Relaxed structures: I-42m Cu2ZnGeS4(001) on R-3 BaSnF6(10-10)

2 cells of Cu2ZnGeS4(001) on 1 of BaSnF6(10-10), with [1-10] along [0001]; the film is strained by −1.6% and −1.7% in the plane and +2.1% along its normal. The learned potential PET-MAD placed the film on the substrate, for up to three pairs of terminations. DFT then relaxed up to 6 Å on each side of the interface, with the rest of the substrate held and the rest of the film rigid, and the same atoms of each slab alone.

The strained slab of I-42m Cu2ZnGeS4(001) alone (20 Cu, 10 Ge, 40 S and 10 Zn atoms), relaxed in r2SCAN+rVV10:
80
Lattice="7.3183 0 0 0 7.32 0 0 0 38.4" pbc="T T F"
Cu 5.574 1.725 6.698
Cu 1.915 5.385 6.698
S 0.326 1.643 6.988
S 3.505 1.808 6.988
S 3.985 5.303 6.988
S 7.164 5.467 6.989
Zn 0.087 3.555 8.354
Ge 3.745 3.555 8.401
Ge 0.086 7.216 8.401
Zn 3.746 7.215 8.354
S 5.535 3.543 9.769
S 1.956 3.571 9.77
S 1.876 7.203 9.769
S 5.616 7.23 9.77
Cu 1.918 1.726 11.086
Cu 5.574 1.727 11.105
Cu 1.915 5.387 11.105
Cu 5.577 5.386 11.086
S 3.748 1.675 12.431
S 0.085 1.784 12.427
S 0.089 5.335 12.431
S 3.744 5.444 12.427
Ge 0.09 3.558 13.798
Zn 3.748 3.561 13.797
Zn 0.089 7.221 13.797
Ge 3.749 7.218 13.798
S 1.866 3.559 15.167
S 5.634 3.563 15.167
S 1.974 7.223 15.167
S 5.525 7.219 15.167
Cu 1.915 1.73 16.5
Cu 5.576 1.73 16.499
Cu 1.917 5.39 16.499
Cu 5.574 5.39 16.5
S 0.089 1.675 17.834
S 3.744 1.784 17.83
S 3.748 5.335 17.834
S 0.085 5.444 17.83
Zn 0.089 3.561 19.2
Ge 3.749 3.558 19.201
Ge 0.09 7.218 19.201
Zn 3.748 7.221 19.2
S 1.974 3.563 20.57
S 5.525 3.559 20.57
S 1.866 7.219 20.57
S 5.634 7.223 20.57
Cu 1.917 1.73 21.902
Cu 5.574 1.73 21.902
Cu 1.915 5.39 21.902
Cu 5.576 5.39 21.902
S 3.748 1.675 23.236
S 0.085 1.784 23.233
S 0.089 5.335 23.236
S 3.744 5.444 23.233
Ge 0.09 3.558 24.604
Zn 3.748 3.561 24.603
Zn 0.089 7.221 24.603
Ge 3.749 7.218 24.604
S 1.866 3.559 25.973
S 5.634 3.563 25.972
S 1.974 7.223 25.972
S 5.525 7.219 25.973
Cu 1.913 1.731 27.328
Cu 5.577 1.729 27.296
Cu 1.918 5.389 27.296
Cu 5.572 5.391 27.328
S 0.071 1.684 28.633
S 3.762 1.772 28.63
S 3.731 5.344 28.633
S 0.103 5.432 28.63
Ge 3.743 3.557 30.003
Ge 0.084 7.217 30.003
Zn 0.085 3.56 30.052
Zn 3.744 7.22 30.052
S 1.828 0.134 31.402
S 2.001 3.32 31.402
S 5.487 3.794 31.402
S 5.66 6.98 31.402
Cu 5.573 1.727 31.687
Cu 1.914 5.387 31.687
